Relaxed point defects in IrOsTeSSbSe (P21)

Each is one defect in a periodic cell, named by the atoms that it adds and removes. Nearby atoms may have rearranged, and its site needn't be the most stable one. Unless it was free, the lattice is the bulk crystal's, which may come from another functional.

One Te vacancy (Ir12Os12S12Sb12Se12Te11), relaxed in r2SCAN+rVV10:
71
Lattice="6.2364 -6.1226 6.1862 6.2364 6.1226 6.1862 -24.6301 0 -6.3739" pbc="T T T"
Os -21.522 -0.209 -4.646
Sb -19.239 0.771 -3.985
Sb -17.631 -2.266 -2.527
S -16.085 0.76 -2.448
Ir -18.317 0.073 -1.692
Ir -12.203 0.06 -1.623
Se -19.1 -3.756 -0.979
Te -14.59 -0.76 -0.951
Se -19.159 2.359 -1.003
Te -8.464 -0.746 -0.87
Se -13.023 2.346 -0.946
Te -16.071 2.293 0.614
Te -9.938 -3.814 0.696
Se -11.518 -0.721 0.702
Te -9.943 2.298 0.667
Te -3.821 2.293 0.73
Se -5.391 -0.715 0.75
Se 0.788 -0.623 0.822
Ir -12.32 -3.007 1.387
Ir -6.2 -2.996 1.444
Ir -12.336 3.125 1.372
Ir -6.216 3.127 1.45
Os -15.352 -0.057 1.457
Os -9.214 -0.065 1.534
Os -3.093 -0.066 1.581
S -14.631 -2.408 2.045
S -14.537 3.831 2.126
S -8.441 -2.313 2.197
Sb -13.027 0.77 2.188
S -8.466 3.846 2.196
Sb -6.874 -5.345 2.254
S -2.305 -2.312 2.251
Sb -6.89 0.778 2.261
Sb -0.783 0.808 2.324
S -2.343 3.806 2.322
Sb -11.426 -2.271 3.681
Sb -5.28 -2.286 3.745
S -3.714 -5.374 3.802
Sb 0.857 -2.269 3.803
S -3.733 0.742 3.798
S -9.856 0.772 3.756
Sb -5.312 3.825 3.767
Sb 0.834 3.849 3.795
S 2.404 0.744 3.868
Os -9.017 3.051 4.241
Os -9.086 -3.118 4.394
Os -2.947 -3.124 4.455
Os 3.198 -3.102 4.512
Ir -12.092 0.082 4.5
Os -2.951 3.008 4.457
Os 3.161 2.981 4.527
Ir 0.173 -6.05 4.616
Ir -5.967 0.058 4.564
Ir 0.162 0.074 4.623
Se -0.647 -3.765 5.306
Te -8.35 -0.773 5.272
Te -2.228 -0.758 5.305
Se -6.826 2.321 5.29
Se -0.658 2.354 5.322
Te 3.923 -0.754 5.38
Te 3.903 5.356 5.353
Se -5.264 -0.717 6.875
Se 0.862 -0.719 6.94
Te 2.426 2.303 6.922
Se 7.004 -0.748 6.989
Ir 5.971 -2.912 7.734
Os -2.967 -0.071 7.714
Ir 6.17 3.147 7.686
Os 3.178 -0.08 7.789
Sb 5.513 0.785 8.488
S 8.654 0.747 10.026
